Relaxed surfaces of CaZr2Li2N4 (R-3m)

Miller indices refer to the conventional cell with roughly a = 3.3 Å, c = 32.8 Å. A slab's termination, or an adsorbate's site, needn't be the most stable one. Unless it was free, the lattice is the bulk crystal's, which may come from another functional.

A (0001) slab (1 Ca, 2 Li, 4 N and 2 Zr atoms), relaxed in r2SCAN:
9
Lattice="3.2957 0 0 -1.6478 2.8541 0 0 0 24.7865" pbc="T T F"
Li 0 0 7.517
N 0 1.903 8.387
Zr 1.648 0.951 9.587
N 0 0 10.796
Ca 0 1.903 12.393
N 1.648 0.951 13.99
Zr 0 0 15.199
N 0 1.903 16.399
Li 1.648 0.951 17.27
